Relaxed point defects in Ba5Hf3C2O10 (Pmma)

Each is one defect in a periodic cell, named by the atoms that it adds and removes. Nearby atoms may have rearranged, and its site needn't be the most stable one. Unless it was free, the lattice is the bulk crystal's, which may come from another functional.

C in place of one O atom (Ba30C13Hf18O59, charge +3, atomic moments summing to 0.6 μB), loosely relaxed in r2SCAN:
120
Lattice="8.3593 -4.1807 0 -8.3593 -8.3614 0 0 0 -19.4297" pbc="T T T"
O 2.078 -10.457 -19.41
O -4.212 -8.36 -19.42
O 2.09 -6.271 -19.41
O 0.01 -4.177 -19.42
O 4.2 -4.18 -19.405
O 2.089 -2.083 -19.405
Ba -0.016 -10.378 -17.454
Ba 4.17 -2.085 -17.47
O -2.156 -8.393 -17.393
Ba 0.007 -6.269 -17.413
Ba 4.143 -6.314 -17.439
Ba -4.167 -6.231 -17.444
O -2.089 -4.159 -17.406
O 6.398 -4.177 -17.367
Ba 0.003 -2.162 -17.447
O -6.444 -8.364 -17.334
O 2.072 -8.368 -17.34
O 2.158 -4.162 -17.304
Hf -6.233 -8.343 -15.382
O -2.118 -6.274 -15.385
Hf 6.212 -4.19 -15.411
O -2.14 -10.468 -15.279
Hf 2.091 -8.373 -15.265
O 4.162 -8.372 -15.316
Hf -2.09 -8.344 -15.321
O -0.019 -8.332 -15.285
O 6.251 -6.258 -15.284
Hf -2.106 -4.19 -15.338
O 0.017 -4.198 -15.28
O 2.057 -10.466 -15.205
O -4.269 -8.343 -15.198
O 2.114 -6.267 -15.23
Hf 2.08 -4.18 -15.223
O 2.125 -2.066 -15.187
O 4.248 -4.176 -15.102
C 8.293 -4.185 -14.263
O -7.275 -8.37 -13.494
O 7.136 -4.17 -13.462
Ba 4.173 -6.387 -13.357
Ba -4.115 -10.388 -13.336
O -2.157 -8.317 -13.297
Ba -0.084 -6.272 -13.341
Ba -4.02 -6.204 -13.278
O -2.142 -4.266 -13.301
Ba -0.08 -10.05 -13.118
O 2.119 -8.315 -13.124
O 2.088 -4.196 -13.105
Ba -0.13 -2.493 -13.1
Ba 2.159 -8.359 -10.37
C 0.085 -6.273 -10.384
C 4.257 -6.253 -10.398
Ba 2.161 -4.186 -10.414
C 4.256 -2.145 -10.374
C -4.221 -6.297 -10.32
C 0 -10.259 -10.214
C 0.018 -2.285 -10.203
C -4.158 -10.4 -9.124
C -4.147 -6.307 -9.068
C -0.008 -6.269 -9.133
C 4.253 -6.298 -9.143
C 0.026 -10.56 -8.998
Ba -2.041 -8.348 -9.005
Ba -2.057 -4.205 -8.981
Ba 6.262 -4.178 -8.954
C 0.004 -1.987 -8.986
Ba -6.253 -8.368 -8.935
O -2.068 -8.368 -6.361
O 6.231 -4.174 -6.354
O -6.255 -8.365 -6.326
O -2.082 -4.187 -6.35
O 2.088 -8.342 -6.194
Ba 0.117 -6.268 -6.161
Ba 4.063 -6.282 -6.158
O 2.102 -4.199 -6.188
Ba 0.05 -10.389 -6.087
Ba -4.221 -6.202 -6.108
Ba 0.052 -2.158 -6.087
Ba 4.13 -2.153 -6.111
Hf -2.097 -8.351 -4.269
Hf -2.088 -4.184 -4.251
Hf 6.268 -4.191 -4.271
O -2.091 -10.452 -4.234
Hf -6.266 -8.36 -4.228
O -4.184 -8.361 -4.237
Hf 2.088 -8.353 -4.19
O -0.013 -8.348 -4.17
O -6.271 -6.28 -4.166
O -2.099 -6.27 -4.231
O -4.171 -4.176 -4.175
O -0.003 -4.193 -4.169
Hf 2.099 -4.192 -4.186
O 4.192 -4.187 -4.172
O -2.082 -2.093 -4.24
O 2.093 -2.082 -4.162
O 0.003 -0.002 -4.235
O 2.092 -6.272 -4.103
Ba -4.172 -10.451 -2.122
Ba -0.018 -10.436 -2.124
O -6.266 -8.361 -2.112
O -2.127 -8.363 -2.132
O 2.08 -8.381 -2.07
Ba -4.177 -6.264 -2.118
Ba -0.01 -6.272 -2.103
Ba 4.185 -6.278 -2.112
O -2.083 -4.177 -2.128
O 2.11 -4.16 -2.058
O 6.272 -4.185 -2.137
Ba -0.002 -2.106 -2.117
Hf -6.297 -8.356 -0.082
Hf -2.112 -8.356 -0.066
Hf -2.089 -4.18 -0.068
Hf 6.284 -4.185 -0.102
O 8.353 -4.18 -0.072
O -2.103 -10.456 -0.031
O -0.02 -8.363 -0.005
Hf 2.079 -8.363 -0.036
O 4.174 -8.362 -0.011
O -2.101 -6.27 -0.026
O 6.271 -6.267 -0.026
Hf 2.104 -4.183 -0.022

C in place of one O atom (Ba30C13Hf18O59, charge +1, atomic moments summing to 0.6 μB), loosely relaxed in r2SCAN:
120
Lattice="8.3593 -4.1807 0 -8.3593 -8.3614 0 0 0 -19.4297" pbc="T T T"
Hf 2.091 -8.356 -19.423
O -6.266 -6.276 -19.402
Hf 2.089 -4.153 -19.409
O 2.089 -6.256 -19.347
Ba -4.144 -10.449 -17.406
Ba -0.038 -10.42 -17.427
O -6.259 -8.507 -17.382
O -2.06 -8.354 -17.423
Ba 0.005 -6.256 -17.383
Ba 4.175 -6.253 -17.383
Ba -4.139 -6.237 -17.425
O -2.092 -4.183 -17.403
O 6.24 -4.182 -17.417
Ba -0.034 -2.083 -17.399
O 2.076 -8.419 -17.322
O 2.092 -4.006 -17.273
O 0.011 -12.487 -15.393
O -2.077 -10.44 -15.369
Hf -6.268 -8.259 -15.358
O -4.184 -8.304 -15.363
O -2.064 -6.264 -15.374
O 6.226 -6.264 -15.356
Hf -2.095 -8.355 -15.316
O 0.015 -8.365 -15.287
O 4.162 -8.369 -15.306
O 2.091 -6.245 -15.293
Hf -2.095 -4.178 -15.299
Hf 6.28 -4.174 -15.315
O 0.01 -4.118 -15.253
O 4.16 -4.119 -15.252
Hf 2.088 -8.34 -15.218
O -6.268 -6.275 -15.075
Hf 2.086 -4.196 -15.129
O 2.081 -1.959 -14.644
C 2.071 -1.044 -13.442
Ba -0.107 -10.447 -13.318
O -2.08 -8.367 -13.292
Ba -4.014 -6.269 -13.289
Ba -0.106 -6.285 -13.316
Ba 4.235 -6.277 -13.328
O -2.163 -4.254 -13.281
O 6.34 -4.187 -13.294
Ba -3.853 -10.487 -13.162
O 2.099 -8.295 -13.118
O 2.086 -4.437 -13.102
Ba -0.351 -2.141 -13.14
Ba 2.09 -4.055 -10.585
Ba 2.104 -8.349 -10.497
C 0.068 -6.233 -10.354
C 4.125 -6.216 -10.361
C 0.047 -10.425 -10.335
C -4.243 -6.273 -10.318
C -0.132 -2.214 -10.204
C 4.303 -2.182 -10.221
C -0.011 -10.5 -9.084
C -4.151 -6.317 -9.068
C 4.209 -6.292 -9.112
C -0.026 -6.236 -9.103
C -4.158 -10.341 -8.989
Ba -6.27 -8.373 -9.002
Ba -2.028 -8.347 -8.996
Ba -2.104 -4.19 -8.99
Ba 6.219 -4.183 -8.987
C -0.02 -2.005 -8.975
O -2.046 -8.354 -6.365
O -2.088 -4.177 -6.352
O 6.231 -4.168 -6.356
O -6.271 -8.351 -6.331
O 2.087 -8.338 -6.179
O 2.1 -4.187 -6.159
Ba 0.056 -10.385 -6.099
Ba 4.061 -6.265 -6.147
Ba -4.226 -6.2 -6.107
Ba 0.121 -6.249 -6.14
Ba 0.053 -2.15 -6.074
Ba 4.125 -2.143 -6.079
Hf -2.087 -8.342 -4.257
Hf 6.271 -4.182 -4.251
O 0.004 -12.535 -4.232
O -2.086 -10.443 -4.242
O -4.182 -8.35 -4.242
O 4.187 -8.351 -4.175
Hf -6.269 -8.349 -4.211
O -0.007 -8.347 -4.165
Hf 2.088 -8.347 -4.17
O -6.269 -6.27 -4.162
O -2.097 -6.261 -4.241
O 6.271 -6.266 -4.241
Hf -2.09 -4.173 -4.236
O -0.007 -4.18 -4.162
Hf 2.093 -4.183 -4.152
O 2.094 -6.266 -4.097
O 4.19 -4.18 -4.149
O 2.093 -2.073 -4.142
Ba -4.169 -10.447 -2.087
Ba -0.009 -10.44 -2.094
O -2.108 -8.355 -2.15
O 2.1 -8.363 -2.056
O -6.266 -8.337 -2.118
Ba -4.173 -6.256 -2.087
Ba -0.001 -6.258 -2.075
Ba 4.181 -6.263 -2.07
O -2.089 -4.17 -2.13
O 6.287 -4.174 -2.142
Ba -0.003 -2.087 -2.086
O 2.08 -4.19 -2.044
O -2.091 -10.443 -0.054
Hf -2.09 -8.346 -0.061
O -2.098 -6.26 -0.058
Hf 6.269 -4.175 -0.053
O -2.078 -2.082 -0.05
O 2.088 -2.082 -0.068
O 0.002 -12.529 -0.031
Hf -6.268 -8.364 -0.043
O -4.179 -8.351 -0.037
O 0.002 -8.349 -0.04
O 4.18 -8.346 -0.012
Hf -2.088 -4.169 -0.044
O 0 -4.173 -0.001
O 4.178 -4.173 -0.022

C in place of one O atom (Ba30C13Hf18O59, charge -1, atomic moments summing to 0.5 μB), loosely relaxed in r2SCAN:
120
Lattice="8.3593 -4.1807 0 -8.3593 -8.3614 0 0 0 -19.4297" pbc="T T T"
Hf -6.274 -8.363 -19.412
Hf 2.086 -8.365 -19.411
O 2.085 -6.273 -19.404
Hf 2.085 -4.18 -19.411
Ba 0.01 -10.461 -17.357
O -6.275 -8.363 -17.359
O -2.066 -8.365 -17.409
Ba -4.196 -6.281 -17.352
Ba 0.006 -6.272 -17.353
Ba 4.164 -6.273 -17.354
O -2.095 -4.182 -17.401
O 6.237 -4.18 -17.409
Ba 0.007 -2.083 -17.35
Ba 4.16 -2.083 -17.357
O 2.083 -8.383 -17.326
O 2.088 -4.161 -17.327
O -2.085 -6.27 -15.36
O 6.254 -6.274 -15.36
O -2.095 -10.452 -15.341
O -4.179 -8.365 -15.349
Hf -2.095 -8.365 -15.285
O 0.007 -8.359 -15.278
O 4.165 -8.359 -15.282
Hf -2.095 -4.181 -15.27
O 0.005 -4.184 -15.281
O 4.163 -4.184 -15.279
Hf 6.265 -4.179 -15.285
O 8.349 -4.178 -15.348
O 2.08 -10.456 -15.186
Hf -6.274 -8.362 -15.169
Hf 2.085 -8.367 -15.189
O 2.085 -6.272 -15.231
Hf 2.085 -4.176 -15.189
O 2.089 -2.088 -15.187
Ba -0.108 -10.505 -13.265
Ba -4.081 -10.4 -13.265
O -2.103 -8.333 -13.281
Ba -4.068 -6.312 -13.267
Ba -0.111 -6.276 -13.322
Ba 4.28 -6.266 -13.322
O -2.095 -4.181 -13.272
O 6.272 -4.209 -13.281
Ba -0.122 -2.05 -13.267
O 2.082 -8.319 -13.099
O 2.088 -4.222 -13.099
C -6.274 -8.36 -12.866
Ba 2.086 -8.391 -10.514
Ba 2.084 -4.153 -10.514
C -0.062 -10.333 -10.302
C 0.077 -6.275 -10.341
C 4.095 -6.269 -10.341
C -4.122 -6.147 -10.298
C -0.064 -2.214 -10.299
C 4.231 -2.21 -10.303
Ba -6.274 -8.361 -10.056
C -0.03 -10.483 -9.053
C -4.158 -10.422 -9.054
C -0.055 -6.268 -9.095
C 4.226 -6.275 -9.095
C -0.034 -2.059 -9.05
Ba -2.091 -8.361 -8.981
C -4.155 -6.304 -9.05
Ba -2.093 -4.182 -8.982
Ba 6.262 -4.183 -8.981
O -2.078 -8.363 -6.354
O -2.094 -4.183 -6.355
O 6.248 -4.184 -6.354
O -6.274 -8.363 -6.186
O 2.083 -8.359 -6.17
O 2.086 -4.186 -6.171
Ba 0.095 -10.45 -6.119
Ba -4.287 -6.274 -6.114
Ba 0.105 -6.271 -6.124
Ba 4.066 -6.274 -6.123
Ba 0.098 -2.091 -6.115
Ba 4.076 -2.095 -6.119
O -2.095 -10.454 -4.245
Hf -6.274 -8.363 -4.163
O -4.176 -8.364 -4.184
Hf -2.091 -8.362 -4.24
O -0.01 -8.362 -4.169
Hf 2.086 -8.359 -4.156
O -2.095 -6.273 -4.249
O 6.265 -6.273 -4.249
O -4.176 -4.182 -4.177
Hf -2.094 -4.183 -4.24
O -0.013 -4.183 -4.177
Hf 2.084 -4.186 -4.157
O 4.181 -4.183 -4.169
Hf 6.261 -4.184 -4.241
O 8.346 -4.182 -4.185
O 2.083 -10.453 -4.11
O 2.085 -6.273 -4.104
O 2.086 -2.093 -4.111
Ba -0.009 -10.455 -2.06
O -6.274 -8.363 -2.067
O -2.095 -8.362 -2.136
O 2.094 -8.357 -2.055
Ba -4.178 -6.273 -2.062
Ba -0.01 -6.272 -2.064
Ba 4.181 -6.274 -2.064
O -2.095 -4.183 -2.132
O 2.076 -4.189 -2.055
O 6.265 -4.184 -2.136
Ba -0.012 -2.092 -2.062
Ba 4.18 -2.09 -2.061
O -2.095 -10.453 -0.059
O -2.095 -6.273 -0.054
O 6.266 -6.272 -0.053
O 2.086 -10.452 -0.002
O -4.18 -8.363 -0.021
Hf -2.091 -8.364 -0.024
O -0.001 -8.36 -0.028
O 4.176 -8.36 -0.014
Hf -2.094 -4.182 -0.018
O -0.005 -4.185 -0.013
O 4.172 -4.185 -0.028
Hf 6.262 -4.181 -0.024
O 8.35 -4.182 -0.021
O 2.083 -2.093 -0.002

O in place of one Ba atom (Ba29C12Hf18O61, charge -2), loosely relaxed in r2SCAN:
120
Lattice="8.3593 -4.1807 0 -8.3593 -8.3614 0 0 0 -19.4297" pbc="T T T"
O 2.091 -10.442 -19.41
Hf -6.268 -8.358 -19.425
Hf 2.091 -8.354 -19.412
Hf 2.092 -4.178 -19.414
Ba 0.007 -10.445 -17.353
O -6.278 -8.377 -17.386
O -2.05 -8.362 -17.391
Ba -4.179 -6.266 -17.354
Ba 4.17 -6.269 -17.35
O -2.103 -4.193 -17.385
O 6.251 -4.155 -17.39
Ba 0 -2.09 -17.357
Ba 4.172 -2.088 -17.355
O 2.093 -8.313 -17.333
Ba 0.01 -6.266 -17.342
O 2.107 -4.191 -17.331
O -4.17 -8.367 -15.376
O 6.252 -6.268 -15.372
O -2.085 -10.452 -15.291
O 2.082 -10.426 -15.347
Hf -2.091 -8.368 -15.253
Hf -6.263 -8.346 -15.262
O -2.087 -6.264 -15.308
O 0.01 -4.183 -15.289
Hf 6.258 -4.171 -15.256
O -0.003 -0.008 -15.318
O 0.004 -8.351 -15.244
Hf 2.084 -8.368 -15.184
O 4.173 -8.356 -15.235
O 2.093 -6.271 -15.2
Hf -2.093 -4.177 -15.247
Hf 2.092 -4.178 -15.182
O 4.17 -4.172 -15.244
O 2.077 -2.095 -15.244
O -2.16 -8.338 -13.254
O -6.187 -8.235 -13.305
Ba -0.102 -6.267 -13.282
Ba 4.285 -6.266 -13.277
O 6.323 -4.253 -13.256
Ba -0.041 -2.046 -13.333
Ba -0.042 -10.552 -13.229
Ba -4.18 -10.333 -13.197
Ba -4.159 -6.345 -13.247
O -2.022 -4.106 -13.248
O 2.075 -8.421 -13.105
O 2.077 -4.182 -13.106
O 1.147 -1.582 -11.03
Ba 2.054 -8.493 -10.407
Ba 2.135 -4.098 -10.375
C -0.175 -10.28 -10.318
C 4.093 -6.308 -10.335
C 0.1 -6.238 -10.332
C -4.069 -6.126 -10.326
C 4.371 -2.312 -10.3
C 0.481 -1.84 -10.008
C -0.118 -10.311 -9.068
Ba -2.286 -8.358 -9.095
C -0.083 -6.316 -9.094
C -4.186 -6.176 -9.08
C 4.256 -6.249 -9.093
C 4.269 -2.246 -9.054
Ba -2.099 -4.196 -8.967
Ba 6.415 -4.186 -9.013
C -0.139 -2.221 -8.974
O -2.145 -8.35 -6.342
O -2.11 -4.198 -6.327
O 6.305 -4.18 -6.327
Ba 0.112 -10.45 -6.161
O 2.098 -8.337 -6.174
Ba -4.306 -6.283 -6.155
O 2.089 -4.202 -6.174
Ba 4.057 -2.085 -6.157
O -6.277 -8.363 -6.14
Ba 0.087 -6.28 -6.15
Ba 4.085 -6.266 -6.149
Ba 0.115 -2.081 -6.144
Hf -2.098 -8.36 -4.259
O -2.093 -10.449 -4.239
Hf -6.272 -8.359 -4.151
O -4.174 -8.357 -4.152
O -0.01 -8.357 -4.196
Hf 2.089 -8.357 -4.163
O -2.091 -6.27 -4.223
O 6.266 -6.271 -4.23
O -4.174 -4.179 -4.164
Hf -2.092 -4.182 -4.248
O -0.008 -4.18 -4.178
Hf 2.087 -4.183 -4.164
O 4.187 -4.182 -4.184
Hf 6.274 -4.177 -4.248
O 2.09 -10.443 -4.109
O 2.09 -6.27 -4.103
O 8.35 -4.181 -4.145
O 2.088 -2.094 -4.096
Ba -4.17 -10.449 -2.073
Ba -0.014 -10.443 -2.083
O -2.079 -8.36 -2.123
O 2.083 -8.358 -2.055
O -6.266 -8.348 -2.054
Ba -4.169 -6.268 -2.07
Ba -0.01 -6.272 -2.079
Ba 4.189 -6.268 -2.073
O -2.086 -4.177 -2.116
O 2.088 -4.187 -2.056
O 6.256 -4.18 -2.118
Ba -0.013 -2.092 -2.069
O -0.005 -12.535 -0.024
O -2.091 -10.447 -0.046
O -4.172 -8.355 -0.012
Hf -2.088 -8.358 -0.02
O 0.004 -8.358 -0.017
O 4.182 -8.353 -0.014
O -2.085 -6.267 -0.042
O 2.087 -6.265 0
O 6.271 -6.268 -0.029
Hf -2.089 -4.178 -0.013
O 0 -4.179 -0.002
O 4.179 -4.183 -0.017
Hf 6.268 -4.176 -0.017
O 2.09 -2.092 -0.004

O in place of one Ba atom (Ba29C12Hf18O61, charge -4), loosely relaxed in r2SCAN:
120
Lattice="8.3593 -4.1807 0 -8.3593 -8.3614 0 0 0 -19.4297" pbc="T T T"
Hf -6.27 -8.353 -19.411
Hf -2.091 -8.351 -19.427
Hf 2.088 -8.351 -19.407
Hf 2.09 -4.168 -19.409
Hf 6.269 -4.168 -19.425
O -6.277 -8.387 -17.386
O 2.087 -8.38 -17.379
O -2.067 -8.349 -17.397
O -2.105 -4.169 -17.4
O 6.264 -4.167 -17.399
O 2.096 -4.139 -17.383
Ba 0.005 -10.439 -17.32
Ba -4.18 -6.255 -17.313
Ba 0.003 -6.266 -17.321
Ba 4.176 -6.266 -17.32
Ba 0.005 -2.087 -17.28
Ba 4.172 -2.092 -17.284
O 2.088 -6.316 -15.468
O -2.057 -10.44 -15.356
O 2.089 -10.416 -15.407
O -2.092 -6.263 -15.364
O 6.242 -6.262 -15.355
O -0.004 -12.528 -15.341
O 0.002 -8.356 -15.259
O 4.175 -8.361 -15.268
O -4.181 -8.346 -15.342
O 0.004 -4.196 -15.325
O 4.185 -4.191 -15.322
Hf -2.103 -8.366 -15.212
Hf 2.091 -8.357 -15.208
Hf -6.276 -8.348 -15.218
Hf -2.075 -4.157 -15.209
Hf 2.1 -4.208 -15.198
Hf 6.27 -4.168 -15.209
O 2.09 -2.099 -15.192
O -6.291 -8.061 -13.297
Ba -0.062 -6.217 -13.253
O 2.109 -4.644 -13.302
Ba -0.076 -10.515 -13.221
O -2.122 -8.278 -13.238
Ba -4.148 -6.318 -13.249
Ba 4.285 -6.217 -13.229
O -2.077 -4.231 -13.242
O 6.283 -4.159 -13.234
O 2.089 -8.367 -13.138
Ba -4.263 -10.367 -12.984
Ba 0.111 -2.015 -12.983
O 2.105 -2.357 -11.678
Ba 2.073 -8.375 -10.445
C -0.081 -10.2 -10.29
C 4.093 -6.263 -10.276
C 0.063 -6.231 -10.296
C -4.126 -6.09 -10.315
C -3.69 -10.474 -10.12
C -0.456 -2.141 -10.122
Ba 2.124 -3.82 -9.901
Ba -2.207 -8.27 -9.098
C -4.235 -6.183 -9.071
Ba 6.466 -4.127 -9.056
C -0.048 -10.245 -9.039
C -0.065 -6.234 -9.05
C 4.24 -6.187 -9.035
Ba -2.157 -4.176 -9.002
C -0.096 -2.231 -8.927
C 4.34 -2.178 -8.914
O -2.126 -8.307 -6.323
O -2.125 -4.184 -6.317
O 6.341 -4.165 -6.309
Ba 0.106 -10.427 -6.154
O 2.099 -8.329 -6.178
Ba -4.306 -6.265 -6.154
O 2.091 -4.158 -6.186
O -6.289 -8.335 -6.13
Ba 0.082 -6.257 -6.147
Ba 4.096 -6.237 -6.137
Ba 0.108 -2.05 -6.113
Ba 4.079 -2.053 -6.118
O -2.091 -10.427 -4.234
O -4.174 -8.331 -4.154
Hf -2.094 -8.336 -4.24
O -0.008 -8.337 -4.189
Hf 2.09 -8.338 -4.165
O 4.181 -8.341 -4.16
O -2.085 -6.25 -4.21
O 6.264 -6.252 -4.226
Hf -2.098 -4.165 -4.237
O -0.009 -4.162 -4.185
Hf 2.088 -4.161 -4.168
O 4.187 -4.16 -4.185
Hf 6.276 -4.157 -4.233
O -0.006 -12.515 -4.12
O 2.087 -10.424 -4.11
Hf -6.273 -8.337 -4.137
O 2.087 -6.248 -4.127
O 2.088 -2.073 -4.086
Ba -0.013 -10.431 -2.052
O -6.256 -8.338 -2.057
O -2.083 -8.349 -2.123
O 2.08 -8.335 -2.073
Ba -4.169 -6.255 -2.057
Ba -0.01 -6.257 -2.054
Ba 4.19 -6.254 -2.055
O -2.085 -4.162 -2.124
O 2.089 -4.184 -2.077
O 6.255 -4.161 -2.121
Ba -4.167 -10.437 -2.049
Ba -0.013 -2.078 -2.049
O -2.094 -10.439 -0.056
O -2.094 -6.258 -0.064
O 6.274 -6.258 -0.059
O -0.004 -12.529 -0.039
O 2.093 -10.443 -0.032
O -4.175 -8.349 -0.021
O -0.001 -8.348 -0.035
O 4.18 -8.349 -0.04
O 2.089 -6.26 -0.015
Hf -2.089 -4.167 0.001
O -0.003 -4.173 -0.029
O 4.18 -4.171 -0.034
O 2.087 -2.081 -0.047

O in place of one Ba atom (Ba29C12Hf18O61, charge -1, atomic moments summing to 0.8 μB), loosely relaxed in r2SCAN:
120
Lattice="8.3593 -4.1807 0 -8.3593 -8.3614 0 0 0 -19.4297" pbc="T T T"
O 2.09 -10.449 -19.397
O -0.004 -8.363 -19.427
Hf 2.085 -8.359 -19.417
O 2.086 -6.271 -19.403
O -0.002 -4.181 -19.426
Hf 2.09 -4.182 -19.417
O 2.09 -2.093 -19.411
Ba -0.016 -10.439 -17.376
O -6.271 -8.376 -17.365
O -2.083 -8.368 -17.379
Ba -4.163 -6.253 -17.367
Ba 0.007 -6.269 -17.362
Ba 4.167 -6.27 -17.355
O -2.103 -4.193 -17.386
O 6.261 -4.161 -17.386
Ba -0.023 -2.105 -17.384
Ba 4.185 -2.111 -17.369
O 2.087 -8.35 -17.318
O 2.1 -4.183 -17.32
O 6.252 -6.273 -15.369
O -2.086 -10.455 -15.292
O 2.082 -10.453 -15.299
Hf -6.282 -8.367 -15.306
O -4.188 -8.362 -15.342
Hf -2.083 -8.369 -15.258
O -2.086 -6.271 -15.309
Hf -2.099 -4.185 -15.262
O 0.006 -4.184 -15.293
Hf 6.251 -4.176 -15.261
O 0.005 -0.017 -15.292
O -0.001 -8.361 -15.243
Hf 2.085 -8.365 -15.178
O 4.169 -8.364 -15.24
O 2.086 -6.277 -15.199
Hf 2.09 -4.185 -15.181
O 4.169 -4.173 -15.246
O 2.066 -2.09 -15.218
O -2.168 -8.348 -13.256
O -6.13 -8.203 -13.282
Ba -0.088 -6.26 -13.275
Ba 4.274 -6.27 -13.277
O 6.315 -4.242 -13.259
O -2.034 -4.12 -13.255
Ba -0.093 -2.093 -13.342
Ba -0.068 -10.523 -13.231
Ba -4.156 -10.367 -13.21
Ba -4.109 -6.3 -13.249
O 2.076 -8.429 -13.104
O 2.07 -4.188 -13.104
O 1.19 -1.521 -11.097
Ba 2.052 -8.486 -10.381
Ba 2.155 -4.113 -10.376
C -0.179 -10.285 -10.323
C 4.105 -6.31 -10.338
C 0.098 -6.23 -10.336
C -4.053 -6.125 -10.326
C 4.375 -2.295 -10.299
C 0.539 -1.77 -10.07
C -0.122 -10.318 -9.072
Ba -2.277 -8.353 -9.084
C -0.086 -6.307 -9.097
C 4.268 -6.246 -9.096
C -4.172 -6.15 -9.08
C 4.265 -2.233 -9.053
Ba -2.084 -4.179 -8.966
Ba 6.4 -4.175 -9.007
C -0.089 -2.173 -9.041
O -2.151 -8.348 -6.341
O -2.097 -4.185 -6.334
O 6.307 -4.188 -6.337
Ba 0.104 -10.445 -6.158
O 2.092 -8.349 -6.174
Ba 0.089 -6.283 -6.152
O 2.08 -4.197 -6.171
Ba 4.059 -2.09 -6.153
O -6.274 -8.36 -6.143
Ba -4.304 -6.277 -6.148
Ba 4.079 -6.264 -6.143
Ba 0.119 -2.081 -6.142
Hf -2.099 -8.362 -4.264
Hf -2.094 -4.181 -4.255
Hf 6.272 -4.18 -4.259
O -2.095 -10.451 -4.231
Hf -6.276 -8.362 -4.158
O -0.013 -8.358 -4.187
Hf 2.086 -8.358 -4.166
O -2.091 -6.271 -4.222
O 6.266 -6.272 -4.224
O -4.178 -4.179 -4.162
O -0.01 -4.181 -4.169
Hf 2.086 -4.184 -4.165
O 4.185 -4.182 -4.18
O 2.088 -10.447 -4.097
O -4.178 -8.359 -4.142
O 2.086 -6.272 -4.098
O 8.349 -4.182 -4.144
O 2.086 -2.095 -4.092
Ba -0.021 -10.442 -2.086
O -2.085 -8.362 -2.116
Ba -4.163 -6.263 -2.079
Ba -0.012 -6.275 -2.076
Ba 4.19 -6.267 -2.077
O -2.088 -4.18 -2.116
O 6.26 -4.179 -2.116
Ba -0.019 -2.095 -2.076
Ba 4.191 -2.099 -2.082
O -6.271 -8.355 -2.048
O 2.079 -8.361 -2.049
O 2.088 -4.189 -2.049
O -0.002 -12.538 -0.007
O -2.095 -10.45 -0.033
Hf -6.27 -8.361 -0.013
O -4.18 -8.36 -0.003
Hf -2.094 -8.358 -0.027
O 4.176 -8.357 -0.003
O -2.091 -6.27 -0.031
O 6.267 -6.272 -0.021
Hf -2.092 -4.182 -0.025
O 4.179 -4.183 -0.002
Hf 6.269 -4.181 -0.025
